Relaxed point defects in Lu2Ge2O7 (P41212)

Each is one defect in a periodic cell, named by the atoms that it adds and removes. Nearby atoms may have rearranged, and its site needn't be the most stable one. Unless it was free, the lattice is the bulk crystal's, which may come from another functional.

One interstitial Cl atom (ClGe16Lu16O56, charge -1), loosely relaxed in r2SCAN:
89
Lattice="6.7254 6.7254 0 -6.7254 6.7254 0 0 0 12.2347" pbc="T T T"
Cl 2.018 4.447 0.34
O -4.567 5.694 0.463
O -0.517 11.207 0.812
O -0.6 4.584 0.948
O 2.143 6.928 0.928
Lu -2.585 5.622 1.431
Lu 4.187 5.784 1.439
Ge 0.64 5.927 1.43
O 6.177 6.981 1.393
Ge 0.662 12.44 1.352
O -2.946 3.435 1.492
O -0.706 7.036 1.545
Ge 2.597 8.766 1.509
Ge -3.992 8.971 1.59
Lu -0.938 2.432 1.7
Lu -0.768 9.177 1.676
O -2.735 10.214 1.818
O -3.066 7.641 2.295
O 3.98 7.83 2.319
O 1.187 2.354 2.435
O 1.222 9.01 2.602
O 1.274 5.376 3.022
O 1.302 12.076 2.977
O -2.44 5.448 3.628
O 4.33 5.503 3.597
O -1.062 2.908 3.949
O -1.055 9.587 3.955
Lu -2.372 7.531 4.42
Lu 4.355 7.544 4.483
Ge -2.347 10.711 4.472
O -0.224 0.496 4.596
Ge -2.333 3.991 4.581
Ge -5.699 5.995 4.604
O -3.595 9.489 4.582
Lu 0.991 2.456 4.655
Ge 1.029 5.994 4.662
O -0.24 7.195 4.707
Lu 0.999 9.161 4.73
O 3.151 9.495 4.711
O -4.435 7.109 5.215
O 2.293 7.11 5.268
O 0.983 11.238 5.532
O 1.013 4.494 5.561
O -2.026 11.399 6.088
O -1.926 4.65 6.181
O 4.566 7.649 6.68
O -2.152 7.665 6.652
O 0.436 2.246 6.941
O 0.478 8.964 6.988
Lu -4.217 7.679 7.431
Lu 2.514 7.701 7.497
Ge -0.668 0.988 7.583
O 2.838 3.105 7.646
O 0.566 6.447 7.646
O -6.174 6.463 7.581
Ge -0.659 7.701 7.563
Lu 0.862 4.284 7.745
Ge 4.067 4.35 7.719
O 2.866 9.83 7.715
Lu 0.893 11.054 7.726
Ge -2.642 4.361 7.792
O -3.785 5.643 8.274
O 2.946 5.643 8.289
O -1.144 11.08 8.591
O -1.142 4.358 8.691
O -1.319 1.326 9.203
O -1.252 8.054 9.202
O -4.359 7.885 9.586
O 2.394 7.943 9.737
O 1.086 10.601 9.92
O 1.09 3.732 9.967
O 3.671 3.853 10.385
Lu 2.432 5.877 10.445
Ge 2.41 2.633 10.53
O -3.082 3.894 10.544
Lu -4.316 5.903 10.541
Ge 2.31 9.483 10.59
Ge -1.003 7.404 10.844
Ge 5.719 7.415 10.839
Lu -0.943 10.927 10.799
O 0.241 12.923 10.785
Lu -0.944 4.24 10.887
O 0.313 6.224 10.901
O -2.255 6.234 11.335
O 4.407 6.293 11.372
O -0.896 2.198 11.725
O -1.05 8.916 11.717
O -4.291 8.476 12.106
O 1.712 9.272 12.228

One interstitial Cl atom (ClGe16Lu16O56, charge +1), loosely relaxed in r2SCAN:
89
Lattice="6.7254 6.7254 0 -6.7254 6.7254 0 0 0 12.2347" pbc="T T T"
O 2.005 8.745 0.01
O -3.996 8.667 0.319
O 2.175 5.7 0.503
O -4.581 5.797 0.536
O -0.499 4.457 0.868
O -0.454 11.187 0.85
Ge 0.676 5.699 1.404
Lu -2.518 5.8 1.402
Lu 4.206 5.791 1.392
O -0.506 6.981 1.419
O 6.146 6.98 1.503
Ge 0.651 12.458 1.452
O -2.867 3.649 1.6
Ge 2.659 9.104 1.627
Lu -0.913 2.409 1.694
Lu -0.817 9.12 1.703
O -2.73 10.418 1.923
Ge -3.903 9.129 2.121
O 3.782 7.835 2.2
O -2.744 7.802 2.381
O 1.138 2.328 2.583
O 1.187 9.135 2.569
O 1.355 5.368 3.023
O -5.407 5.41 3.067
O -2.379 5.535 3.6
O 4.361 5.617 3.612
O -1.102 2.919 3.938
O -1.069 9.618 3.989
O -3.666 9.527 4.275
Ge -2.38 10.762 4.345
Ge -2.364 4.054 4.511
Lu -2.336 7.524 4.535
Lu 4.32 7.621 4.454
Ge 1.055 6.036 4.639
O -0.223 7.225 4.65
O 3.102 9.578 4.576
O -0.266 0.539 4.707
Ge -5.742 6.038 4.691
Lu 0.911 2.487 4.754
Lu 0.963 9.229 4.762
O -4.452 7.162 5.253
O 2.279 7.181 5.253
O 1.049 4.543 5.565
O 0.953 11.28 5.611
O 4.52 4.539 6.053
O -1.981 4.698 6.136
O 4.516 7.674 6.648
O -2.221 7.744 6.713
O 0.44 2.294 6.997
O 0.406 9.032 7.001
Ge -0.711 1.019 7.538
Lu -4.282 7.6 7.455
Lu 2.46 7.704 7.496
O -6.241 6.471 7.558
O 0.462 6.537 7.627
Ge -0.733 7.813 7.633
Ge -2.722 4.37 7.727
Lu 0.707 4.429 7.71
Ge 4.023 4.421 7.714
O 2.803 9.836 7.669
Lu 0.836 11.06 7.802
O 2.855 3.064 7.997
O -3.869 5.622 8.295
O 2.85 5.639 8.254
O -1.223 11.109 8.629
O -1.253 4.387 8.665
O -1.344 1.385 9.155
O -1.357 8.158 9.256
O -4.349 7.855 9.67
O 2.399 7.918 9.694
Ge 2.478 2.845 9.875
O 1.061 3.929 9.852
O 1.059 10.518 10.042
O -3.15 3.91 10.649
Lu -4.364 5.844 10.591
Lu 2.342 5.89 10.563
Ge 2.334 9.399 10.625
O 3.582 3.921 10.651
O 0.196 12.912 10.7
Lu -1.007 4.258 10.842
O 0.215 6.221 10.782
Ge 5.641 7.386 10.751
Lu -0.983 10.942 10.848
Ge -1.042 7.438 10.864
O -2.297 6.264 11.368
O 4.404 6.262 11.359
O -1.156 2.17 11.678
O -0.977 8.933 11.76
Cl 1.136 2.066 12.068

One interstitial Cl atom (ClGe16Lu16O56, charge +3), loosely relaxed in r2SCAN:
89
Lattice="6.7254 6.7254 0 -6.7254 6.7254 0 0 0 12.2347" pbc="T T T"
O -4.592 5.714 0.53
O 2.128 5.756 0.587
O -0.54 4.471 0.913
O -0.503 11.192 0.873
Lu 4.216 5.758 1.399
Ge 2.685 9.003 1.445
Ge 0.619 5.711 1.49
O 6.161 6.967 1.504
Ge 0.653 12.438 1.458
O -2.88 3.572 1.612
Lu -2.593 5.679 1.555
O -0.617 6.95 1.632
Lu -0.839 9.098 1.619
O -2.832 10.304 1.556
Lu -0.944 2.378 1.685
O 3.776 7.79 2.192
Ge -3.961 9.224 2.303
O -2.991 7.749 2.358
O 1.199 9.075 2.375
O 1.062 2.356 2.508
O 1.29 5.296 3.089
O 1.344 12.066 3.055
O 4.357 5.51 3.585
O -2.429 5.456 3.733
O -1.124 9.569 3.905
O -1.167 2.851 3.962
O -3.709 9.601 4.172
Lu 4.309 7.543 4.435
Lu -2.349 7.489 4.476
Ge -2.346 10.744 4.46
Ge -2.4 3.958 4.627
Lu 0.958 9.191 4.63
O -0.28 0.474 4.672
Ge -5.721 6.013 4.662
Ge 1.017 5.96 4.709
O -0.235 7.192 4.746
O 3.067 9.482 4.712
Lu 0.82 2.446 4.755
O -4.472 7.194 5.22
O 2.292 7.08 5.253
O 1.016 4.462 5.627
O 0.962 11.243 5.574
O -2.209 11.209 6.145
O -2.009 4.479 6.279
O 4.523 7.688 6.638
O -2.225 7.816 6.641
O 0.558 8.999 6.898
O 0.442 2.254 7.03
Lu -4.287 7.597 7.442
Lu 2.472 7.636 7.433
Ge -0.66 7.784 7.421
O 0.486 6.464 7.518
Ge -0.734 1.001 7.584
O -6.261 6.453 7.577
Lu 0.78 4.354 7.794
Ge 4.027 4.375 7.837
Lu 0.828 11.063 7.753
Ge -2.661 4.296 7.917
O 2.845 3.058 8.106
O -3.885 5.551 8.228
O 2.975 9.652 8.324
O 2.898 5.664 8.354
O -1.16 11.085 8.648
O -1.149 4.376 8.764
O -1.129 8.139 9.115
O 5.268 8.033 9.195
O -4.441 7.799 9.595
O 1.747 7.932 9.689
O 1.127 3.86 10.04
O 1.154 10.653 10.02
Ge 2.484 2.734 10.078
Ge 2.512 9.525 10.35
Ge 0.029 7.781 10.397
O 3.682 3.902 10.625
Lu -4.433 5.854 10.577
O -3.031 4.079 10.72
Lu 2.408 5.794 10.666
Ge 5.691 7.435 10.818
O 0.207 12.942 10.763
Lu -0.873 4.201 10.922
O 0.204 6.132 10.892
Lu -0.888 11.019 10.856
O 4.424 6.311 11.389
O -2.511 6.668 11.602
O -0.376 8.961 11.624
O -0.833 2.18 11.727
Cl -2.726 8.22 11.824
O 2.459 8.63 11.946
O -4.275 8.601 12.034

One interstitial Cl atom (ClGe16Lu16O56, charge +5), loosely relaxed in r2SCAN:
89
Lattice="6.7254 6.7254 0 -6.7254 6.7254 0 0 0 12.2347" pbc="T T T"
O -4.501 5.761 0.48
O 2.125 5.815 0.587
O -0.514 4.44 0.916
O -0.429 11.172 0.908
Lu 4.248 5.751 1.418
Ge 2.731 8.943 1.384
Ge 0.723 12.463 1.406
O -2.865 3.538 1.535
Ge 0.615 5.707 1.489
O 6.194 6.954 1.451
O -2.859 10.314 1.526
Lu -2.599 5.635 1.632
O -0.657 6.917 1.615
Lu -0.783 9.085 1.648
Lu -0.906 2.358 1.713
O 3.824 7.776 2.189
O -2.958 7.8 2.308
O 1.258 9.022 2.339
Ge -3.936 9.288 2.433
O 1.09 2.355 2.572
O -5.254 5.411 2.991
O 1.315 5.284 3.069
O 4.359 5.506 3.601
O -2.435 5.429 3.776
O -1.082 9.579 3.883
O -1.167 2.849 3.98
O -3.655 9.623 4.247
Lu -2.318 7.481 4.448
Lu 4.326 7.548 4.449
Ge -2.266 10.76 4.489
O -0.268 0.461 4.631
Ge -5.698 6.011 4.603
Lu 1 9.187 4.613
Ge -2.37 3.949 4.701
Ge 1.038 5.964 4.677
O -0.214 7.196 4.714
Lu 0.814 2.435 4.789
O 3.096 9.48 4.831
O 2.302 7.081 5.247
O -4.468 7.206 5.188
O 0.985 11.253 5.535
O 1.039 4.475 5.615
O -2.014 11.177 6.18
O -1.909 4.438 6.351
O -2.242 7.794 6.594
O 4.527 7.645 6.658
O 0.532 9.02 6.873
O 0.452 2.25 7.076
Lu -4.296 7.506 7.372
Lu 2.452 7.666 7.406
Ge -0.687 7.806 7.384
O 0.464 6.498 7.511
Ge -0.738 0.995 7.613
O -6.285 6.426 7.564
Lu 0.709 4.42 7.736
Lu 0.755 11.062 7.731
Ge 4.055 4.505 7.799
O 2.904 3.099 8.025
Ge -2.641 4.277 7.962
O -3.877 5.529 8.226
O 2.882 5.701 8.382
O 3.002 9.624 8.381
O -1.129 4.327 8.82
O -1.237 11.107 8.767
O -1.244 8.142 9.057
O 5.237 7.958 9.223
O -4.719 7.827 9.53
Ge 2.407 2.751 9.727
O 1.596 7.995 9.66
O 1.155 10.682 10.018
O 1.315 4.054 10.085
Ge 2.518 9.547 10.312
Ge -0.138 7.802 10.378
Lu -4.448 5.882 10.533
O -3.032 4.124 10.729
Lu 2.291 6.1 10.715
Ge 5.651 7.359 10.844
O -2.853 9.715 10.801
O 0.062 6.169 10.927
Lu -0.812 11.003 10.923
O 0.223 12.928 10.875
Lu -0.856 4.129 10.954
O 4.414 6.105 11.325
O -2.645 7.209 11.335
O -0.911 2.119 11.736
O -0.455 8.952 11.654
O 2.547 8.524 11.857
Cl -3.001 8.485 11.992
O -4.436 8.548 12.219

One interstitial Cl atom (ClGe16Lu16O56, atomic moments summing to 0.9 μB), loosely relaxed in r2SCAN:
89
Lattice="6.7254 6.7254 0 -6.7254 6.7254 0 0 0 12.2347" pbc="T T T"
O 1.957 8.818 0.022
O 2.142 5.688 0.525
O -4.604 5.888 0.539
O -0.542 4.452 0.881
O -0.426 11.179 0.877
Ge 0.643 5.688 1.433
Lu -2.537 5.788 1.391
Lu 4.184 5.773 1.433
O -0.54 6.974 1.473
Ge 0.649 12.467 1.484
O 6.117 6.963 1.6
Ge -3.951 9.097 1.594
Ge 2.632 9.088 1.642
Lu -0.984 2.404 1.707
O -2.924 3.659 1.667
Lu -0.844 9.13 1.696
O -2.782 10.385 1.752
O -2.882 7.824 2.249
O 3.741 7.821 2.248
O 1.221 2.401 2.417
O 1.159 9.105 2.582
O 1.312 5.367 3.054
O 1.335 12.098 3.078
O -2.384 5.555 3.595
O 4.306 5.562 3.654
O -1.093 2.937 3.909
O -1.094 9.648 3.967
Ge -2.362 4.066 4.506
Lu -2.376 7.592 4.464
Lu 4.327 7.6 4.492
Ge -2.377 10.768 4.522
O -0.242 0.552 4.634
O -3.625 9.538 4.595
O 3.114 9.569 4.592
Lu 0.967 2.507 4.666
Ge -5.732 6.036 4.693
Ge 1.021 6.042 4.674
O -0.24 7.254 4.658
Lu 0.958 9.23 4.761
O -4.442 7.15 5.234
O 2.275 7.175 5.273
O 1.007 4.544 5.582
O 0.947 11.275 5.609
O -1.984 4.697 6.129
O -2.086 11.358 6.169
O -2.173 7.729 6.661
O 4.563 7.709 6.688
O 0.479 2.296 6.957
O 0.449 9.013 7.015
Lu -4.232 7.668 7.445
Lu 2.492 7.711 7.516
Ge -0.659 1.05 7.585
O -6.202 6.489 7.558
O 0.513 6.502 7.627
Ge -0.697 7.767 7.601
Ge -2.668 4.382 7.745
O 2.851 9.843 7.702
Lu 0.844 4.369 7.765
Ge 4.066 4.381 7.824
Lu 0.887 11.072 7.802
O 2.876 3.069 8.015
O -3.815 5.647 8.281
O 2.907 5.66 8.274
O -1.127 11.081 8.648
O -1.175 4.359 8.662
O -1.238 1.455 9.226
O -1.359 8.083 9.222
O -4.399 7.853 9.63
O 2.46 7.918 9.728
O 1.162 3.909 9.964
O 1.108 10.519 10.042
Ge 2.532 2.752 10.223
O 3.7 4.009 10.46
O -3.136 3.979 10.599
Lu -4.383 5.879 10.575
Lu 2.371 5.871 10.566
Ge 2.4 9.417 10.637
O 0.155 12.892 10.698
Lu -0.98 4.187 10.85
O 0.222 6.186 10.792
Ge -1.033 7.408 10.846
Ge 5.592 7.392 10.829
Lu -0.925 10.944 10.86
O 4.411 6.191 11.42
O -2.294 6.257 11.374
O -0.962 8.907 11.743
O -1.761 2.1 11.774
Cl 0.611 1.977 11.875
O -3.878 8.785 12.041

One interstitial Cl atom (ClGe16Lu16O56, charge +2, atomic moments summing to 0.9 μB), loosely relaxed in r2SCAN:
89
Lattice="6.7254 6.7254 0 -6.7254 6.7254 0 0 0 12.2347" pbc="T T T"
Cl -4.616 7.881 0.132
O 2.21 5.767 0.493
O -4.544 5.688 0.568
O -0.443 4.439 0.873
O -0.442 11.146 0.883
Lu -2.443 5.724 1.409
Ge 0.725 5.689 1.405
Lu 4.232 5.77 1.37
O -0.498 6.94 1.483
O 6.224 6.954 1.505
Ge 0.672 12.38 1.508
O -2.82 3.591 1.571
Ge 2.681 9.062 1.614
O -2.811 10.328 1.582
Lu -0.876 2.383 1.671
Lu -0.818 9.073 1.663
O 3.822 7.806 2.197
O -2.817 7.81 2.365
Ge -3.858 9.26 2.437
O 1.202 9.116 2.544
O 1.148 2.378 2.565
O 1.434 5.349 3.01
O -5.344 5.359 3.095
O -2.342 5.48 3.577
O 4.412 5.53 3.583
O -1.094 2.875 3.945
O -1.075 9.576 3.964
O -3.639 9.619 4.256
Ge -2.348 4.014 4.518
Lu -2.278 7.433 4.511
Lu 4.347 7.577 4.451
Ge -2.262 10.778 4.489
Ge 1.101 5.998 4.629
O -0.174 7.193 4.626
O 3.124 9.535 4.565
O -0.242 0.497 4.677
Ge -5.696 6.023 4.704
Lu 0.996 9.2 4.742
Lu 0.869 2.456 4.784
O 2.323 7.14 5.247
O -4.423 7.189 5.224
O 1.061 4.509 5.557
O 0.972 11.253 5.6
O -1.988 4.73 6.111
O -2.124 11.279 6.152
O 4.569 7.686 6.644
O -2.182 7.776 6.654
O 0.477 2.278 6.998
O 0.442 9.019 6.983
O -6.188 6.459 7.534
Lu -4.229 7.607 7.461
Lu 2.509 7.697 7.484
Ge -0.669 1.001 7.56
O 0.504 6.52 7.59
Ge -0.696 7.789 7.593
Ge -2.67 4.353 7.719
Lu 0.764 4.415 7.718
O 2.844 9.83 7.663
Ge 4.067 4.396 7.822
Lu 0.886 11.045 7.784
O 2.88 3.064 8.02
O -3.804 5.617 8.292
O 2.899 5.648 8.267
O -1.201 4.356 8.65
O -1.138 11.1 8.663
O -1.288 1.355 9.183
O -1.378 8.081 9.205
O -4.4 7.854 9.632
O 2.412 7.915 9.672
O 1.097 3.957 9.858
Ge 2.47 2.834 9.951
O 1.13 10.527 10.043
O 3.676 3.956 10.53
Lu -4.29 5.805 10.522
Lu 2.396 5.915 10.557
Ge 2.386 9.382 10.618
O -3.069 3.861 10.657
Lu -0.918 4.209 10.835
O 0.251 6.211 10.79
Ge -1.017 7.411 10.818
Ge 5.759 7.402 10.79
O 0.29 12.901 10.765
Lu -0.91 10.945 10.865
O -2.273 6.261 11.383
O 4.48 6.299 11.374
O -0.848 2.165 11.713
O -0.976 8.904 11.726
O 1.951 2.678 11.88
O 2.031 8.724 12.23

One interstitial Cl atom (ClGe16Lu16O56, charge +4, atomic moments summing to 0.8 μB), loosely relaxed in r2SCAN:
89
Lattice="6.7254 6.7254 0 -6.7254 6.7254 0 0 0 12.2347" pbc="T T T"
O -4.395 8.397 0.01
O -4.546 5.682 0.515
O 2.136 5.755 0.572
O -0.538 4.458 0.907
O -0.473 11.18 0.873
Lu 4.233 5.749 1.378
Ge 0.685 12.434 1.439
Ge 0.625 5.702 1.469
O 6.186 6.955 1.474
Ge 2.707 8.989 1.454
O -2.836 10.273 1.521
O -2.857 3.552 1.638
Lu -2.571 5.646 1.598
O -0.616 6.938 1.612
Lu -0.791 9.094 1.639
Lu -0.917 2.361 1.699
O 3.801 7.772 2.184
O -2.959 7.754 2.368
O 1.229 9.064 2.396
Ge -3.933 9.24 2.388
O 1.089 2.339 2.54
O -5.331 5.366 3.036
O 1.295 5.275 3.064
O 4.352 5.509 3.553
O -2.419 5.439 3.76
O -1.099 9.576 3.895
O -1.159 2.836 3.973
O -3.676 9.613 4.214
Lu 4.317 7.534 4.44
Ge -2.303 10.762 4.445
Lu -2.322 7.475 4.487
Ge -5.706 6.01 4.646
Lu 0.976 9.192 4.643
O -0.274 0.459 4.67
Ge -2.382 3.942 4.655
Ge 1.031 5.964 4.673
O -0.217 7.198 4.713
Lu 0.823 2.435 4.774
O 3.084 9.472 4.762
O 2.298 7.076 5.249
O -4.464 7.196 5.218
O 1.025 4.47 5.598
O 0.992 11.251 5.574
O -2.094 11.267 6.111
O -1.958 4.439 6.313
O -2.229 7.788 6.644
O 4.52 7.66 6.653
O 0.534 9.015 6.902
O 0.447 2.249 7.043
Lu -4.293 7.544 7.419
Lu 2.456 7.65 7.428
Ge -0.676 7.805 7.443
O 0.474 6.493 7.521
Ge -0.738 1.001 7.595
O -6.264 6.452 7.604
Lu 0.68 4.395 7.728
Ge 4.061 4.473 7.762
Lu 0.808 11.06 7.754
Ge -2.678 4.285 7.93
O 2.892 3.095 7.96
O -3.904 5.539 8.233
O 2.892 5.678 8.343
O 2.966 9.642 8.351
O -1.184 11.108 8.66
O -1.182 4.42 8.79
O -1.168 8.151 9.129
O 5.282 8.059 9.207
O -4.398 7.858 9.618
Ge 2.536 2.847 9.749
O 1.7 7.936 9.711
O 1.137 3.899 9.928
O 1.136 10.653 10.033
Ge -0.025 7.778 10.424
Ge 2.498 9.527 10.362
Lu -4.444 5.856 10.56
O 3.655 3.821 10.666
O -3.039 4.089 10.736
Lu 2.37 5.813 10.664
Ge 5.684 7.423 10.82
O 0.213 12.943 10.778
Lu -0.862 4.153 10.916
O 0.16 6.129 10.922
Lu -0.903 11.012 10.862
O 4.416 6.276 11.356
O -2.539 6.841 11.576
O -0.519 8.943 11.634
O -0.855 2.16 11.741
Cl -2.934 8.269 11.954
O 2.421 8.639 11.96
